Relaxed structures: amorphous Sc36Ta36Hf23Zr5 oxide

A learned potential made each cell by melting and quenching, and DFT then relaxed it at 0 K.

A cell of the glass, with its volume free (Hf8O68Sc12Ta12Zr2), relaxed in r2SCAN+rVV10:
102
Lattice="10.7516 0 0 0 10.7516 0 0 0 10.7516" pbc="T T T"
O 1.52 2.8 0.2
O 7.436 4.485 0.291
Sc 5.75 5.774 0.385
O 8.042 9.325 0.426
Ta 9.054 5.549 0.718
O 3.597 1.633 0.984
Sc 7.972 2.526 1.067
Hf 3.177 3.808 1.086
O 0.864 0.507 1.205
O 2.227 7.62 1.161
O 5.449 7.712 1.19
Ta 6.309 9.401 1.25
O 6.518 0.756 1.478
O 0.046 6.216 1.547
O 8.119 6.812 1.679
Sc 0.128 2.446 1.76
O 4.207 5.509 1.849
O 9.348 3.958 1.872
O 4.59 10.085 2.066
O 9.194 1.158 2.19
Ta 4.905 1.347 2.468
O 1.728 3.66 2.664
O 4.155 3.053 2.928
Sc 1.013 7.455 2.882
O 7.329 9.428 2.923
Sc 10.693 10.378 2.902
O 7.019 2.571 2.994
O 9.959 8.438 2.981
O 1.592 9.394 3.343
Hf 7.759 0.606 3.519
O 3.165 0.813 3.526
O 6.625 5.902 3.538
Ta 4.756 6.344 3.493
Hf 8.303 7.488 3.605
O 0.661 1.577 3.727
Zr 3.53 9.435 3.739
O 2.946 7.331 3.872
O 5.588 0.623 4.131
Ta 2.39 2.505 4.07
Sc 7.799 4.155 4.126
O 5.246 8.126 4.25
O 9.064 5.805 4.432
O 9.547 0.045 4.6
O 0.752 6.591 4.71
O 4.29 5.206 4.799
O 9.464 3.269 5.053
O 8.179 8.597 5.282
O 3.774 2.632 5.438
O 7.577 0.947 5.532
O 6.457 3.635 5.543
O 1.301 3.295 5.613
Hf 10.452 1.601 5.715
Zr 10.603 4.992 5.663
O 3.369 9.172 5.736
Hf 5.673 1.791 5.87
Ta 2.128 7.276 5.931
O 1.59 0.903 6.212
Sc 5.156 8.263 6.377
Sc 5.422 5.065 6.537
Ta 8.183 9.977 6.487
O 6.526 6.778 6.652
O 6.251 9.924 6.734
O 3.843 6.714 6.845
O 1.513 5.792 6.914
O 1.219 8.589 6.859
O 4.197 0.802 7.088
O 9.636 0.309 7.167
Hf 2.716 2.389 7.226
O 9.545 5.414 7.223
Sc 2.439 10.117 7.348
O 6.482 1.731 7.699
O 4.392 3.773 7.772
O 8.673 8.383 7.78
O 10.058 2.558 7.897
Hf 7.995 6.306 7.94
O 6.833 4.69 8.238
O 4.257 9.246 8.207
O 1.933 3.793 8.343
Ta 5.548 0.024 8.549
Sc 3.042 5.538 8.51
O 7.678 10.479 8.657
O 1.987 1.045 8.757
Ta 9.048 1.293 8.977
Hf 5.911 3.141 9.151
O 2.279 7.338 9.192
Sc 0.337 3.581 9.412
O 4.718 1.395 9.497
O 4.757 6.402 9.576
Ta 9.005 8.89 9.648
O 10.014 10.574 9.668
O 7.447 1.998 9.928
O 8.166 6.909 9.863
O 10.355 5.351 9.998
Sc 3.975 8.229 10.076
O 10.579 8.091 10.202
O 5.629 9.681 10.191
O 9.788 2.329 10.509
O 2.293 5.155 10.544
O 2.804 9.837 10.484
Ta 2.22 0.781 10.664
O 4.889 3.856 10.744
Ta 1.177 6.755 10.664

A cell of the glass, with its volume free (Hf8O66Sc12Ta12Zr), relaxed in r2SCAN+rVV10:
99
Lattice="10.6483 0 0 0 10.6483 0 0 0 10.6483" pbc="T T T"
O 10.436 2.44 0.028
Sc 6.007 3.262 0.008
O 5.739 7.591 0.159
Ta 10.247 0.604 0.296
Sc 7.489 6.252 0.335
O 9.698 6.773 0.326
Sc 10.534 4.831 0.525
Sc 3.347 1.629 0.696
O 6.463 10.335 0.819
O 4.131 3.564 0.904
O 8.65 4.414 0.937
O 10.103 9.1 0.957
O 1.599 4.057 1.112
O 1.412 0.367 1.194
O 6.324 4.858 1.476
O 3.339 6.133 1.515
Zr 4.928 9.048 1.454
O 9.003 0.865 1.609
O 6.756 2.229 1.735
O 7.949 7.165 2.11
O 4.035 0.286 2.171
Ta 9.793 7.682 2.259
O 0.49 6.224 2.356
O 3.075 8.68 2.365
Ta 8.066 3.426 2.464
Hf 4.681 4.914 2.516
Hf 7.319 0.256 2.603
O 2.57 1.945 2.939
Ta 2.016 10.368 2.876
O 10.009 3.267 2.958
Sc 1.366 3.58 2.971
O 6.128 9.185 3.047
Hf 2.266 6.964 3.114
O 0.838 8.688 3.222
O 8.702 9.478 3.191
O 4.951 3.229 3.513
O 5.024 6.55 3.735
O 0.426 0.498 3.765
O 8.232 1.801 3.807
O 7.574 4.599 3.792
O 2.658 4.945 3.832
Sc 7.387 7.922 3.942
Ta 4.191 1.642 4.073
O 9.432 7.391 4.218
O 5.898 0.758 4.393
O 3.04 10.555 4.598
Ta 9.957 1.982 4.697
Sc 10.1 9.377 4.747
O 0.969 3.016 4.971
O 2.918 7.477 5.025
O 6.832 6.715 5.528
Sc 8.053 5.043 5.631
Ta 4.706 7.003 5.563
O 3.714 2.45 5.68
O 4.967 8.87 5.713
O 7.656 9.172 5.717
O 9.664 0.487 5.811
O 9.094 3.255 5.928
Hf 2.458 4.124 5.87
O 1.028 9.218 6.082
Hf 6.206 10.517 6.198
O 4.193 5.278 6.409
Ta 2.895 9.641 6.404
O 1.139 5.558 6.502
O 4.43 0.275 7.015
O 9.053 6.327 6.971
O 6.856 4.18 7.058
Hf 7.7 7.858 7.297
O 2.072 0.361 7.443
O 7.159 1.081 7.455
Sc 0.077 10.496 7.542
O 2.14 3.228 7.559
O 5.754 6.972 7.619
O 3.397 8.321 7.703
O 9.281 9.036 7.774
Hf 8.351 2.729 7.868
Ta 0.034 5.818 7.936
O 10.041 1.683 8.099
Sc 3.52 1.78 8.127
Ta 5.427 5.026 8.113
O 6.214 9.325 8.346
O 9.631 4.272 8.554
O 4.46 3.618 8.821
O 0.363 7.455 8.764
Sc 0.748 2.898 8.936
Ta 4.73 8.073 9.137
O 4.07 6.195 9.265
O 8.016 7.542 9.343
O 1.142 5.012 9.46
O 0.373 10.038 9.5
Hf 6.735 0.375 9.551
O 7.493 2.293 9.65
O 6.628 5.005 9.562
O 2.32 1.921 9.733
Ta 9.681 8.51 9.724
O 8.647 10.37 9.933
O 4.98 1.399 9.984
O 3.97 9.371 10.224
Sc 2.979 4.91 10.493

A cell of the glass, with its volume free (Hf7O66Sc12Ta12Zr2), relaxed in r2SCAN+rVV10:
99
Lattice="10.795 0 0 0 10.795 0 0 0 10.795" pbc="T T T"
Sc -0.001 5.868 0.02
Ta 1.8 0.131 0.107
Sc 7.114 5.819 0.08
Zr 7.712 9.284 0.141
O 8.512 0.442 0.167
O 0.097 1.029 0.22
O 6.451 3.88 0.154
O 3.243 4.191 0.19
Zr 7.003 1.926 0.385
O 3.656 10.292 0.47
O 7.596 7.518 0.849
O 6.197 10.664 0.815
Hf 1.681 3.048 1.045
O 8.999 5.17 0.999
O 5.19 6.086 0.961
O 8.585 2.673 1.442
O 1.23 9.546 1.425
Sc 4.867 4.02 1.563
O 10.786 7.204 1.724
O 2.033 1.195 1.837
Sc 9.609 0.925 1.858
O 0.724 4.83 1.89
O 9.114 9.547 1.896
O 2.801 6.702 2.09
O 5.846 2.159 2.15
Ta 9.542 4.084 2.429
Sc 4.905 0.01 2.543
O 0.098 2.588 2.586
Ta 10.748 8.923 2.563
O 3.107 3.348 2.651
Sc 4.779 6.998 2.822
O 5.38 8.899 2.985
Ta 1.299 6.286 3.085
O 4.938 5.005 3.388
O 8.548 1.227 3.55
O 7.95 4.078 3.633
O 3.22 0.083 3.749
O 0.042 10.659 3.659
Hf 1.555 1.305 3.831
O 9.921 5.51 3.826
O 6.265 0.183 4.024
Sc 6.831 2.166 3.989
O 0.811 7.926 4.034
O 6.963 7.138 4.06
Ta 3.805 3.808 4.491
O 2.203 5.493 4.602
O 3.653 7.659 4.577
Ta 8.055 5.801 4.733
Hf 6.511 9.158 4.76
O 5.047 2.548 4.862
O 2.204 2.842 5.029
O 8.536 9.382 5.134
Hf 9.326 0.502 5.213
O 10.718 1.91 5.285
Sc 3.091 9.699 5.35
O 6.814 5.023 5.89
O 1.841 0.429 6.005
O 7.714 1.677 6.03
O 4.972 9.653 6.006
O 4.166 4.802 6.138
Ta 3.251 6.529 6.074
O 8.979 6.694 6.131
Ta 1.25 2.147 6.768
O 3.021 8.393 6.941
O 0.152 3.937 7.047
O 5.035 6.84 6.971
O 6.883 8.609 7.036
Sc 10.671 6.023 7.123
Hf 8.919 8.738 7.228
O 9.46 10.67 7.215
O 1.86 6.216 7.292
O 2.78 2.79 7.644
O 10.768 8.006 7.56
Ta 5.974 5.121 7.671
Ta 7.26 2.181 7.792
Ta 5.041 8.663 7.797
O 5.563 3.115 7.914
O 7.892 4 7.953
O 0.267 1.733 8.322
O 4.096 10.386 8.358
Sc 1.763 8.109 8.591
Hf 10.01 3.579 8.784
O 4.364 5.088 8.883
O 6.807 6.199 8.901
O 6.585 0.839 8.961
O 9.938 5.622 8.963
O 8.692 2.057 9.126
Hf 3.834 3.147 9.239
O 3.868 7.823 9.202
Sc 9.889 0.255 9.29
O 8.873 9.166 9.271
O 1.129 9.931 9.428
O 6.045 9.138 9.505
Ta 4.986 10.743 9.956
O 1.613 6.764 10.109
O 2.414 1.852 10.194
O 4.925 1.859 10.384
O 0.361 3.822 10.411
Sc 3.56 6.292 10.432

A cell of the glass, with its volume free (Hf8O68Sc12Ta12Zr2), relaxed in r2SCAN+rVV10:
102
Lattice="11.0265 0 0 0 11.0265 0 0 0 11.0265" pbc="T T T"
Zr 2.444 9.275 0.041
O 5.315 4.334 0.319
Hf 3.459 5.207 0.292
O 6.738 7.626 0.327
O 0.76 8.244 0.332
Hf 1.949 1.388 0.47
O 10.792 4.52 0.521
Ta 0.056 6.422 0.674
O 2.288 3.494 0.804
O 5.799 1.555 1.08
O 3.359 7.46 1.067
Hf 8.422 8.787 1.199
Ta 6.712 3.071 1.409
O 0.235 1.891 1.47
O 9.559 7.188 1.615
O 2.253 10.719 1.631
O 7.403 5.223 1.716
O 9.126 10.611 1.682
Sc 5.073 8.395 1.937
O 6.71 9.548 2.069
Sc 0.745 3.792 2.159
O 8.243 2.388 2.252
O 3.582 5.373 2.324
O 0.724 5.955 2.521
Hf 9.79 1.141 2.628
O 5.689 3.87 2.88
Sc 2.441 7.087 3.004
O 6.072 7.071 3.146
O 0.837 8.524 3.193
O 3.479 8.892 3.291
Ta 6.909 5.455 3.542
O 8.706 8.674 3.49
O 5.842 0.269 3.553
O 2.251 3.314 3.583
Sc 10.171 7.288 3.637
O 10.495 3.004 3.735
Ta 1.883 10.026 3.772
O 0.316 0.353 3.911
Ta 3.867 4.378 3.901
Ta 7.427 10.074 3.881
O 8.84 5.696 3.975
O 2.816 0.76 4.303
O 8.697 0.381 4.364
O 2.697 5.744 4.685
Sc 1.18 2.061 4.811
O 7.506 3.819 4.829
Ta 4.699 0.867 4.852
O 4.436 2.782 4.889
O 5.366 5.198 4.893
Ta 9.418 3.943 5.157
O 0.236 6.908 5.347
O 1.912 9.484 5.548
O 6.78 9.525 5.48
O 0.619 4.043 5.706
O 6.075 1.363 6.13
O 4.358 10.526 6.096
Sc 9.651 0.492 6.183
O 9.287 2.418 6.161
Ta 1.301 5.729 6.209
Zr 6.04 3.53 6.334
O 0.526 1.214 6.614
O 9.25 5.189 6.559
O 2.988 6.372 7.157
O 4.12 3.522 7.308
Sc 2.999 9.472 7.296
Hf 6.089 10.536 7.311
O 8.146 10.905 7.325
O 5.857 5.362 7.39
O 9.868 7.705 7.79
O 7.198 3.128 7.877
O 4.844 8.906 7.919
O 2.593 0.386 7.978
O 0.624 5.613 7.996
Ta 4.189 5.322 8.127
O 10.636 10.184 8.18
Ta 9.445 5.97 8.288
Ta 0.754 0.706 8.492
O 5.258 0.883 8.581
Sc 3.603 2.045 8.764
O 9.933 1.374 8.968
O 9.929 4.128 9.034
O 7.743 6.053 9.107
O 2.094 8.799 9.069
Hf 8.725 10.662 9.242
Hf 8.46 2.772 9.255
Sc 11.013 8.449 9.289
O 6.81 9.838 9.278
O 1.419 2.303 9.449
O 3.204 4.219 9.454
Sc 0.858 4.296 9.695
Sc 5.548 8.334 9.669
O 4.839 6.303 9.794
O 10.223 6.605 10.019
O 7.682 1.071 10.169
O 1.168 10.913 10.305
O 9.295 9.144 10.416
Sc 5.621 0.374 10.5
O 3.725 1.26 10.593
O 1.695 5.93 10.66
O 7.676 3.73 10.815
Hf 6.769 5.643 10.805
O 4.594 9.519 10.993

A cell of the glass, with its volume free (Hf8O66Sc12Ta12Zr), relaxed in r2SCAN+rVV10:
99
Lattice="10.8229 0 0 0 10.8229 0 0 0 10.8229" pbc="T T T"
Sc 7.813 4.564 0.579
Ta 5.663 0.864 0.741
O 1.189 3.817 0.817
O 9.346 3.125 0.901
O 5.701 5.018 0.896
O 4.904 9.876 0.923
O 7.215 1.91 1.082
O 0.983 0.726 1.192
O 1.254 8.752 1.328
O 4.407 1.966 1.389
Sc 3.722 3.859 1.484
Ta 10.721 9.885 1.712
O 7.989 6.212 1.839
O 8.983 0.431 2.145
O 0.124 6.293 2.064
O 2.589 5.373 2.207
O 9.395 8.561 2.156
Sc 5.752 6.51 2.408
Sc 2.116 7.266 2.398
O 7.564 3.89 2.597
O 6.516 8.374 2.641
Ta 8.748 2.311 2.668
O 4.074 7.628 2.734
O 3.108 10.61 2.704
O 2.389 2.831 2.804
Zr 0.849 4.414 2.789
O 6.296 0.132 3.042
Ta 9.345 6.647 3.009
Hf 4.767 9.474 2.989
Ta 1.797 0.982 3.068
O 4.693 4.103 3.241
Sc 7.944 9.621 3.202
O 10.528 2.597 3.277
O 0.396 10.53 3.474
O 9.743 5.021 3.947
O 7.782 2.174 4.32
Hf 6.379 3.875 4.263
O 6.162 6.002 4.282
O 1.533 7.255 4.259
O 8.721 7.752 4.489
O 1.527 4.338 4.749
O 2.408 1.348 4.842
Sc 3.339 3.281 4.776
O 4.696 10.026 4.917
O 5.219 2.362 5.039
O 8.068 10.246 5.15
Hf 6.368 0.734 5.162
Sc 10.397 3.863 5.655
O 3.869 5.174 5.665
Hf 2.072 6.252 5.789
O 10.68 1.864 6.067
Ta 5.415 6.314 6.119
O 6.653 4.595 6.219
O 3.885 7.639 6.158
O 6.445 7.982 6.18
O 0.19 5.627 6.325
Ta 8.34 8.39 6.318
O 10.198 9.16 6.472
O 2.175 9.675 6.54
Sc 9.434 0.428 6.632
Sc 1.686 1.078 6.644
O 7.695 1.569 6.769
Ta 4.131 9.584 6.758
O 5.743 10.745 6.875
O 2.734 2.896 7.032
O 8.659 6.91 7.342
O 9.304 4.163 7.412
O 3.487 0.55 7.647
O 1.52 7.181 7.57
Hf 7.464 3.456 7.792
O 5.536 2.679 7.9
Ta 0.847 8.93 7.872
O 8.145 9.764 7.891
O 0.285 0.138 8.003
O 5.266 6.037 8.016
Hf 10.345 5.964 8.175
Sc 6.709 0.554 8.469
Ta 3.795 2.292 8.479
O 4.789 9.023 8.456
O 0.917 4.614 8.875
O 10.336 7.94 9.002
O 7.903 2.013 9.218
O 1.832 9.509 9.386
O 6.932 4.561 9.501
Sc 8.633 8.863 9.674
O 5.109 1.067 9.776
O 2.398 1.865 9.761
O 10.476 1.942 9.754
Ta 5.199 5.394 9.805
O 3.966 4 9.852
Hf 1.082 0.456 9.955
O 9.509 5.142 10.098
O 7.153 7.646 10.096
Ta 0.016 3.747 10.24
Hf 5.497 8.661 10.221
O 7.184 10.393 10.352
O 4.487 7.004 10.609
Sc 8.771 1.169 10.725
O 10.001 10.235 10.67

A cell of the glass, with its volume free (Hf7O66Sc12Ta12Zr2), relaxed in r2SCAN+rVV10:
99
Lattice="10.8545 0 0 0 10.8545 0 0 0 10.8545" pbc="T T T"
Hf 5.128 5.879 0.126
O 8.402 8.583 0.102
O 2.836 9.462 0.119
Zr 5.517 2.168 0.344
O 4.321 3.908 0.289
Sc 6.457 9.614 0.331
O 9.568 2.053 0.532
O 9.31 4.97 0.845
O 1.251 0.901 0.907
O 10.258 7.21 0.877
O 5.614 0.391 1.019
O 3.439 6.486 1.117
O 1.591 4.57 1.181
Hf 8.334 3.375 1.686
Hf 0.116 5.566 1.954
Sc 9.232 8.735 1.971
Zr 10.63 1.518 2.131
Sc 3.278 4.448 2.12
O 5.469 5.402 2.126
Hf 3.053 8.137 2.088
O 7.472 9.715 2.135
O 3.359 2.294 2.216
O 6.324 2.983 2.197
O 4.949 8.837 2.218
O 10.444 3.516 2.706
O 1.284 7.254 2.686
O 10.395 10.28 2.778
O 8.645 1.715 3.026
O 8.371 7.434 3.166
O 8.055 4.606 3.412
Ta 6.062 9.765 3.448
O 2.391 10.047 3.373
Ta 3.158 1.046 3.527
Ta 6 4.35 3.626
O 4.921 0.388 3.723
O 1.104 1.353 3.794
O 3.475 7.22 3.93
O 10.35 5.936 3.953
O 4.199 4.054 4.06
O 1.708 4.776 4.287
Ta 0.596 10.317 4.397
Ta 8.384 6.227 4.581
O 7.529 10.595 4.563
Sc 10.637 4.011 4.714
Hf 1.613 6.799 4.706
O 6.551 2.82 4.82
Ta 7.951 1.633 4.852
O 6.411 5.87 4.889
O 5.834 8.651 4.911
O 0.497 8.561 5.03
O 3.222 1.757 5.274
O 9.929 0.14 5.435
O 9.445 2.567 5.549
Sc 4.668 7.25 5.62
Sc 2.92 3.755 5.672
O 8.464 7.694 5.846
O 9.367 5.237 6.114
O 1.452 0.019 6.228
O 2.688 7.868 6.246
Sc 8.477 9.686 6.172
O 3.58 5.534 6.316
O 0.918 3.203 6.356
O 7.529 1.055 6.71
O 0.849 6.354 6.866
O 4.839 0.271 6.951
Hf 10.615 1.487 7.029
Hf 3.03 1.048 7.252
Sc 9.696 6.978 7.295
Sc 1.39 8.985 7.263
O 10.215 8.991 7.463
O 3.464 2.951 7.602
Sc 10.806 4.456 7.797
O 4.512 7.637 7.849
O 7.474 9.579 7.849
Ta 2.753 6.262 7.905
Ta 6.334 0.314 8.039
O 9.481 0.423 8.266
O 9.784 2.875 8.298
O 2.793 10.122 8.411
O 1.275 1.277 8.546
O 1.713 4.783 8.694
O 8.719 7.71 8.861
O 2.146 7.781 8.916
O 9.808 5.637 9.041
O 6.177 1.819 9.145
O 4.029 5.498 9.21
Ta 3.98 8.702 9.333
Ta 9.204 9.605 9.256
O 5.284 10.073 9.355
Sc 3.088 3.563 9.485
Sc 8.552 1.965 9.633
O 0.099 9.95 9.981
O 7.841 10.84 10.034
O 3.356 1.503 10.061
Ta 1.887 0.193 10.18
Ta 8.889 6.546 10.472
O 7.105 6.042 10.64
O 5.171 7.912 10.596
O 7.344 3.125 10.802
